Relaxed crystal structures

MoBr4Cl (P-1), relaxed in r2SCAN+U+rVV10:
{"group": "P-1", "cell": {"a": 6.285, "b": 6.805, "c": 9.428, "alpha": 107.93, "beta": 91.38, "gamma": 115.32}, "sites": [["Mo", "2i", 0.1034, 0.2113, 0.2151], ["Br", "2i", 0.0668, 0.8065, 0.5564], ["Br", "2i", 0.2623, 0.2002, 0.9546], ["Br", "2i", 0.3054, -0.0159, 0.2406], ["Br", "2i", 0.4492, 0.5841, 0.3457], ["Cl", "2i", 0.1199, 0.6329, 0.8562]]}

MoBr3 (R-3c), relaxed in r2SCAN+U+rVV10:
{"group": "R-3c", "cell": {"a": 6.46, "c": 17.815}, "sites": [["Mo", "6b", 0, 0, 0], ["Br", "18e", 0.6725, 0, 0.25]]}

Mo2OBr2 (C2/m), relaxed in r2SCAN+U+rVV10:
{"group": "C2/m", "cell": {"a": 6.233, "b": 5.967, "c": 6.477, "beta": 106.38}, "sites": [["Mo", "4e", 0.25, 0.25, 0], ["O", "2a", 0, 0, 0], ["Br", "4i", 0.3042, 0, 0.6757]]}

Mn2OBr2 (I4/mmm), relaxed in r2SCAN+U+rVV10:
{"group": "I4/mmm", "cell": {"a": 4.139, "c": 12.344}, "sites": [["Mn", "4c", 0, 0.5, 0], ["O", "2a", 0, 0, 0], ["Br", "4e", 0, 0, 0.3496]]}

MoBr2F2 (Cmce), relaxed in r2SCAN+U+rVV10:
{"group": "Cmce", "cell": {"a": 15.079, "b": 5.569, "c": 5.542}, "sites": [["Mo", "4a", 0, 0, 0], ["Br", "8d", 0.1632, 0, 0], ["F", "8f", 0, 0.1784, 0.3162]]}

CsMo2Br7 (I41/amd), relaxed in r2SCAN+U+rVV10:
{"group": "I4_1/amd", "origin": 2, "cell": {"a": 7.537, "c": 21.466}, "sites": [["Cs", "4b", 0, 0.25, 0.375], ["Mo", "8e", 0, 0.25, -0.002], ["Br", "4a", 0, 0.75, 0.125], ["Br", "8e", 0, 0.25, 0.1164], ["Br", "16f", 0.2462, 0, 0]]}

CsMo2Br6Cl (I41/amd), relaxed in r2SCAN+U:
{"group": "I4_1/amd", "origin": 2, "cell": {"a": 7.752, "c": 20.819}, "sites": [["Cs", "4b", 0, 0.25, 0.375], ["Mo", "8e", 0, 0.25, -0.004], ["Cl", "4a", 0, 0.75, 0.125], ["Br", "8e", 0, 0.25, 0.1184], ["Br", "16f", 0.2338, 0, 0]]}

MoNBr2 (Ama2), relaxed in r2SCAN+U+rVV10:
{"group": "Ama2", "cell": {"a": 12.203, "b": 5.567, "c": 5.566}, "sites": [["Mo", "4b", 0.25, -0.0344, 0.045], ["N", "4b", 0.25, -0.2464, 0.2574], ["Br", "8c", 0.3932, 0.256, 0.2547]]}

MoBr3 (R-3c), relaxed in HSE06+D3:
{"group": "R-3c", "cell": {"a": 6.334, "c": 17.323}, "sites": [["Mo", "6b", 0, 0, 0], ["Br", "18e", 0.6729, 0, 0.25]]}

MoBr2 (P21/c), relaxed in r2SCAN+U+rVV10:
{"group": "P2_1/n", "cell": {"a": 4.645, "b": 5.775, "c": 6.816, "beta": 102.27}, "sites": [["Mo", "2a", 0, 0, 0], ["Br", "4e", 0.0256, 0.2583, 0.327]]}

MoBr2F (C2/c), relaxed in r2SCAN+U+rVV10:
{"group": "I2/c", "cell": {"a": 7.121, "b": 6.709, "c": 8.057, "beta": 94.78}, "sites": [["Mo", "4a", 0, 0, 0], ["F", "4e", 0, 0.068, 0.25], ["Br", "8f", -0.3343, 0.1602, -0.0591]]}
